Relaxed surfaces of ZnSnAs2 (I-42d)

Miller indices refer to the conventional cell with roughly a = 5.9 Å, c = 11.7 Å. A slab's termination, or an adsorbate's site, needn't be the most stable one. Unless it was free, the lattice is the bulk crystal's, which may come from another functional.

A (001) slab with As4Sn2 beyond the crystal's formula (As10Sn5Zn3), relaxed in r2SCAN+rVV10:
18
Lattice="5.8382 0 0 0 5.8382 0 0 0 28.9273" pbc="T T F"
Sn 3.3 2.33 8.312
As 5.32 0.29 8.683
As 1.217 1.518 10.021
As 4.308 4.332 10.055
Zn 5.73 2.947 11.532
Sn 2.64 5.739 11.518
As 4.178 1.558 12.885
As 1.272 4.186 13.088
Zn 2.822 2.882 14.445
Sn 5.572 5.801 14.447
As 1.414 1.425 15.807
As 4.04 4.33 16.005
Zn 2.637 0.028 17.361
Sn 5.737 2.837 17.375
As 4.094 1.39 18.833
As 1.277 4.482 18.876
As 5.3 5.506 20.21
Sn 3.296 3.449 20.581

A (001) slab with As10Sn6 beyond the crystal's formula (As18Sn10Zn4), relaxed in r2SCAN+rVV10:
32
Lattice="5.8382 0 0 0 11.6764 0 0 0 28.9273" pbc="T T F"
Sn 5.363 1.149 8.299
As 1.078 10.568 8.664
Sn 2.494 5.179 9.668
Sn 3.075 0.106 9.947
As 5.72 8.844 9.984
As 0.48 3.083 10.233
As 1.441 7.256 11.294
As 4.464 4.442 11.436
As 4.527 10.23 11.608
As 1.526 1.445 11.698
Zn 0.032 5.962 12.826
Sn 2.922 8.658 12.975
Sn 3.158 2.908 13.103
Zn 0.043 11.665 13.067
As 1.557 4.604 14.294
As 4.471 7.156 14.458
As 1.552 10.359 14.47
As 4.476 1.234 14.634
Sn 0.238 2.93 15.825
Zn 2.962 5.85 15.861
Sn 0.003 8.856 15.953
Zn 2.951 11.552 16.102
As 4.445 4.393 17.229
As 1.608 7.284 17.319
As 1.545 1.396 17.492
As 4.36 10.259 17.633
As 3.399 2.755 18.695
As 2.801 8.671 18.944
Sn 0.156 5.732 18.98
Sn 5.413 0.659 19.26
As 3.997 6.947 20.263
Sn 2.444 4.69 20.628

A (001) slab with As4Zn2 beyond the crystal's formula (As10Sn3Zn5), relaxed in r2SCAN+rVV10:
18
Lattice="5.8382 0 0 0 5.8382 0 0 0 28.9273" pbc="T T F"
As 2.356 0.322 8.683
Zn 0.632 2.062 9.238
As 4.121 1.516 10.025
As 1.358 4.352 10.052
Zn 2.804 2.96 11.527
Sn 5.502 5.712 11.549
As 1.345 1.435 12.876
As 3.984 4.334 13.124
Sn 5.683 2.892 14.462
Zn 2.56 5.825 14.462
As 4.16 1.27 15.805
As 1.221 4.473 16.043
Zn 5.51 0.063 17.402
Sn 2.833 2.841 17.371
As 1.157 1.43 18.847
As 4.157 4.496 18.925
Zn 0.624 3.763 19.684
As 2.326 5.524 20.239

A (001) slab with Zn2 beyond the crystal's formula (As16Sn8Zn10), relaxed in r2SCAN+rVV10:
34
Lattice="5.8382 0 0 0 11.6764 0 0 0 28.9273" pbc="T T F"
Zn 5.782 11.643 8.297
As 1.577 1.628 8.406
As 4.164 9.971 8.413
Sn 2.862 11.633 9.96
Sn 3.563 5.098 10.181
Zn 0.328 2.484 10.263
Zn 5.39 9.101 10.285
As 1.386 4.352 11.446
As 4.301 1.553 11.514
As 4.263 7.311 11.514
As 1.422 10.045 11.526
Zn 2.868 2.983 12.931
Zn 2.872 8.699 13
Sn 5.788 11.649 12.988
Sn 5.83 5.893 13.056
As 1.592 1.461 14.381
As 4.211 4.379 14.464
As 1.592 7.297 14.546
As 4.171 10.217 14.464
Zn 2.872 0.059 15.927
Sn 5.83 2.864 15.871
Sn 5.788 8.784 15.939
Zn 2.868 5.775 15.997
As 4.263 1.447 17.413
As 4.301 7.204 17.413
As 1.422 10.388 17.401
As 1.386 4.405 17.481
Zn 5.39 11.333 18.643
Sn 3.563 3.659 18.747
Zn 0.328 6.274 18.664
Sn 2.862 8.8 18.967
As 1.577 7.129 20.521
As 4.164 10.463 20.514
Zn 5.782 8.791 20.63

A (001) slab with Sn2Zn2 beyond the crystal's formula (As16Sn10Zn10), relaxed in r2SCAN+rVV10:
36
Lattice="8.2564 0 0 0 8.2564 0 0 0 25.9978" pbc="T T F"
Sn 6.156 2.469 6.669
Sn 1.992 5.149 7.532
Zn 6.083 4.987 7.558
Zn 2.081 2.365 7.93
As 4.16 6.249 8.538
As 8.079 6.187 8.463
As 4.296 1.984 8.591
As 8.104 2.163 8.568
Zn 0.034 4.163 10.024
Zn 4.133 8.232 10.019
Sn 8.229 0.018 10.051
Sn 4.163 4.13 10.149
As 6.068 0.112 11.529
As 2.168 8.19 11.494
As 6.358 4.066 11.556
As 1.972 4.266 11.562
Sn 2.086 2.084 12.993
Zn 6.135 2.082 13.003
Sn 6.24 6.232 13.007
Zn 2.039 6.251 13.003
As 8.148 2 14.391
As 4.051 6.059 14.42
As 4.207 2.145 14.543
As 0.108 6.348 14.506
Zn 0.02 0.124 15.91
Sn 0.015 4.12 15.893
Zn 4.133 4.183 15.99
Sn 4.158 8.156 15.964
As 6.33 0.123 17.431
As 2.109 4.361 17.435
As 6.182 4.414 17.449
As 1.953 8.187 17.413
Zn 2.42 2.132 18.074
Sn 5.224 2.248 18.51
Zn 7.341 6.374 18.472
Sn 1.638 6.263 19.323
